Relaxed surfaces of SnTe5 (P2/m)

Miller indices refer to the conventional cell with roughly a = 5.6 Å, b = 4.4 Å, c = 8.1 Å, beta = 93.7°. A slab's termination, or an adsorbate's site, needn't be the most stable one. Unless it was free, the lattice is the bulk crystal's, which may come from another functional.

A (001) slab with H added as an adsorbate (1 H, 2 Sn and 10 Te atoms), relaxed in RPBE with the first 7 atoms held:
13
Lattice="5.755 0 0 0 8.7879 0 0 0 22.5073" pbc="T T F"
Te 0.01 2.197 6.335
Te 4.456 4.463 7.241
Te 4.456 8.719 7.241
Te 1.943 6.591 8.877
Te 1.984 2.197 8.967
Sn 0 0 10.004
Sn 0 4.394 10.004
Te 3.761 6.578 11.053
Te 3.696 2.254 11.211
H 2.448 7.916 12.512
Te 1.365 4.366 12.833
Te 1.197 0.047 13.265
Te 5.551 6.388 13.838

A (001) slab with H added as an adsorbate (1 H, 2 Sn and 10 Te atoms), relaxed in RPBE with the first 7 atoms held:
13
Lattice="5.755 0 0 0 8.7879 0 0 0 22.5073" pbc="T T F"
Te 0.01 2.197 6.335
Te 4.456 4.463 7.241
Te 4.456 8.719 7.241
Te 1.943 6.591 8.877
Te 1.984 2.197 8.967
Sn 0 0 10.004
Sn 0 4.394 10.004
Te 3.78 2.197 11.133
Te 3.819 6.591 11.141
Te 1.309 0.249 12.903
Te 1.309 4.145 12.903
H 0.787 2.197 13.038
Te 5.696 6.591 13.627

A (001) slab (2 Sn and 10 Te atoms), relaxed in RPBE with the first 7 atoms held:
12
Lattice="5.755 0 0 0 8.7879 0 0 0 22.5073" pbc="T T F"
Te 0.01 2.197 6.335
Te 4.456 4.463 7.241
Te 4.456 8.719 7.241
Te 1.943 6.591 8.877
Te 1.984 2.197 8.967
Sn 0 0 10.004
Sn 0 4.394 10.004
Te 3.763 6.594 11.046
Te 3.797 2.194 11.142
Te 1.294 0.06 12.778
Te 1.312 4.338 12.772
Te 5.73 6.585 13.676
